Relaxed crystal structures

Ta3Te4S2 (C2/m), relaxed in r2SCAN:
{"group": "C2/m", "cell": {"a": 15.329, "b": 3.605, "c": 9.532, "beta": 114.59}, "sites": [["Ta", "2a", 0, 0, 0], ["Ta", "4i", 0.3583, 0, 0.7137], ["Te", "4i", 0.3028, 0, 0.3817], ["Te", "4i", 0.3582, 0, -0.0037], ["S", "4i", 0.038, 0, 0.286]]}
